Relaxed surfaces of Rb2CdGeTe4 (I-42m)

Miller indices refer to the conventional cell with roughly a = 8.8 Å, c = 7.2 Å. A slab's termination, or an adsorbate's site, needn't be the most stable one. Unless it was free, the lattice is the bulk crystal's, which may come from another functional.

A (110) slab (3 Cd, 3 Ge, 6 Rb and 12 Te atoms), relaxed in r2SCAN+rVV10:
24
Lattice="7.1776 0 0 3.4948 6.2693 0 0 0 34.4664" pbc="T T F"
Rb 7.927 4.543 8.223
Te 4.314 4.901 8.977
Ge 0.012 0.016 11.048
Te 4.604 0.391 11.023
Cd 5.326 3.146 11.043
Te 8.124 2.443 11.056
Te 4.336 4.868 13.086
Rb 2.677 1.577 14.142
Rb 8.014 4.716 14.126
Te 6.171 1.743 15.185
Cd 0.009 0.016 17.233
Ge 5.343 3.147 17.233
Te 2.751 3.521 17.233
Te 6.285 5.59 17.233
Te 6.171 1.743 19.281
Rb 2.677 1.577 20.324
Rb 8.014 4.716 20.34
Te 4.336 4.868 21.38
Ge 0.012 0.016 23.419
Te 4.604 0.391 23.443
Te 8.124 2.443 23.411
Cd 5.326 3.146 23.424
Te 4.314 4.901 25.49
Rb 7.927 4.543 26.243

A (110) slab (3 Cd, 3 Ge, 6 Rb and 12 Te atoms), relaxed in r2SCAN+rVV10 with the first 11 atoms held:
24
Lattice="7.1776 0 0 3.4948 6.2693 0 0 0 33.42" pbc="T T F"
Te 4.321 4.862 13.092
Rb 2.668 1.567 14.139
Rb 8.004 4.702 14.139
Te 6.163 1.727 15.185
Cd 0 0 17.233
Ge 5.336 3.135 17.233
Te 2.744 3.505 17.233
Te 6.275 5.579 17.233
Te 6.163 1.727 19.281
Rb 2.668 1.567 20.328
Rb 8.004 4.702 20.328
Rb 2.797 1.584 8.308
Rb 7.927 4.598 8.308
Te 4.37 4.779 8.648
Ge 7.175 0.005 10.984
Te 4.507 0.437 11.069
Te 8.097 2.546 11.069
Cd 5.302 3.193 11.066
Te 4.325 4.855 21.255
Ge 7.155 0.039 23.267
Te 4.579 0.409 23.412
Te 8.085 2.469 23.412
Cd 5.311 3.178 23.467
Te 4.254 4.978 25.322

A (100) slab (3 Cd, 3 Ge, 6 Rb and 12 Te atoms), relaxed in r2SCAN+rVV10:
24
Lattice="7.271 0 0 0 8.7523 0 0 0 27.5486" pbc="T T F"
Te 1.601 1.429 7.931
Te 5.67 7.324 7.931
Cd 3.635 0 9.318
Ge 0 0 9.397
Rb 3.635 4.376 9.351
Rb 0 4.376 9.545
Te 5.616 1.45 10.838
Te 1.655 7.302 10.838
Te 2.01 2.931 12.32
Te 5.261 5.821 12.32
Rb 0 0 13.774
Rb 3.635 0 13.774
Cd 0 4.376 13.774
Ge 3.635 4.376 13.774
Te 5.261 2.931 15.228
Te 2.01 5.821 15.228
Te 1.655 1.45 16.711
Te 5.616 7.302 16.711
Rb 0 4.376 18.004
Ge 0 0 18.152
Cd 3.635 0 18.231
Rb 3.635 4.376 18.198
Te 5.67 1.429 19.617
Te 1.601 7.324 19.617

A (301) slab (4 Cd, 4 Ge, 8 Rb and 16 Te atoms), relaxed in r2SCAN+rVV10 with the first 12 atoms held:
32
Lattice="8.7523 0 0 4.3761 11.7517 0 0 0 26.7108" pbc="T T F"
Te 1.448 0.975 11.853
Te 7.304 8.802 11.873
Rb 4.376 6.748 12.609
Ge 8.752 6.748 12.609
Te 7.304 4.694 13.346
Te 5.824 0.769 13.365
Rb 4.376 10.122 13.963
Cd 8.752 10.122 13.963
Te 2.928 3.798 14.581
Te 10.2 7.723 14.561
Ge 4.376 1.744 15.317
Rb 8.752 1.744 15.317
Rb 8.353 5.351 7.693
Te 5.642 10.872 7.902
Te 5.072 5.79 8.843
Cd 4.932 8.435 9.059
Te 7.256 2.13 9.215
Rb 8.721 11.391 9.724
Ge 8.684 0.052 9.91
Te 10.265 5.837 10.713
Te 11.68 9.753 10.723
Rb 4.343 3.3 11.19
Cd 8.795 3.403 11.256
Te 7.274 11.483 16.042
Te 5.874 7.438 16.089
Rb 8.753 5.13 16.641
Cd 4.426 4.972 16.683
Te 5.785 2.61 17.361
Ge 3.933 8.303 17.474
Te 11.92 10.624 17.538
Rb 8.776 9.024 18.058
Te 2.861 6.414 18.729

A (211) slab (3 Cd, 3 Ge, 6 Rb and 12 Te atoms), relaxed in r2SCAN+rVV10 with the first 8 atoms held:
24
Lattice="7.1776 0 0 1.6534 11.2577 0 0 0 24.5162" pbc="T T F"
Ge 0 0 11.396
Rb 0.827 5.629 11.396
Te 4.585 0.309 11.6
Te 2.48 8.956 12.334
Te 4.321 5.187 12.359
Te 0.939 2.042 12.74
Cd 5.336 2.618 13.12
Rb 6.163 8.247 13.12
Rb 4.551 0.075 7.919
Te 2.669 6.347 8.104
Te 6.167 3.662 8.597
Ge 5.089 5.878 8.564
Te 2.477 11.222 8.882
Te 6.259 7.999 9.278
Cd 3.418 8.643 9.706
Rb 2.723 2.982 9.779
Ge 3.451 5.217 14.848
Te 0.877 5.584 15.006
Rb 4.342 10.887 14.982
Te 4.195 2.885 15.73
Te 7.876 10.535 15.782
Cd 1.831 8.125 15.893
Te 4.478 7.168 16.191
Rb 0.457 2.479 16.741
